Cubic LiCdIrH6 from first principles

This crystal was derived from NaMgIrH6 (F-43m; itself a constructed crystal) by replacing Mg by Cd, then replacing Na by Li.

HSE06: hybrid DFT (our DFT code), gave the structure
r2SCAN: meta-GGA DFT (our DFT code), relaxed for itself
BLYP+D3(BJ)+SOC: plane-wave DFT (our DFT code), relaxed for itself
RPA@r2SCAN: random-phase approximation (VASP), at the HSE06 geometry

Computing times, on virtual CPUs of a shared AMD EPYC server
Method | k-points | One run
HSE06 (our DFT code) | 6×6×6 | 34 s on 2 CPUs
r2SCAN (our DFT code) | 6×6×6 | 13 s on 1 CPU
BLYP+D3(BJ)+SOC (our DFT code) | 6×6×6 | 12 s on 1 CPU
revTPSS (VASP) | 6×6×6 | not given
DSH (our DFT code) | 4×4×4 | 41 s on 1 CPU
RPA@r2SCAN (VASP) | n/a | not given
One run is the wall time to compute the 9-atom cell from scratch, at fixed geometry with those k-points, plus any analysis of its bands, orbitals and charges, which differs between methods. One run of DSH (our DFT code) leaves out the run for its permittivity. The RPA's time for a cell covers about twenty starts of its program, on the primitive cell and several k-meshes, which count as one run.

The RPA's numerical error is about 5 meV per atom in a crystal with a clear gap and 15 in one without, or at times three times that, so it doesn't resolve smaller differences.

The crystal is cubic, F-43m (No. 216), with a = 6.781 Å. Its sites are H 24g (0.006, 1/4, 1/4); Li 4a (0, 0, 0); Cd 4b (0, 0, 1/2); Ir 4c (1/4, 1/4, 1/4).

At 0 K, HSE06 finds it unstable, with imaginary vibration at the zone centre (down to 242i cm⁻¹).

Property | HSE06 | r2SCAN | BLYP+D3(BJ)+SOC | RPA@r2SCAN
Band gap (eV) | 4.41 | 3.80 | 3.41 | n/a
Formation energy (eV/atom) | −0.299 | −0.278 | −0.196 | −0.189
Volume per atom (Å³) | 8.66 | 8.68 | 8.35 | n/a
Bulk modulus (GPa) | n/a | n/a | 68 | n/a
Harmonic-mean electron mass (m_e) | n/a | 0.557 | 0.595 | n/a
Harmonic-mean hole mass (m_e) | n/a | 0.78 | 1.14 | n/a

In HSE06 the gap is indirect.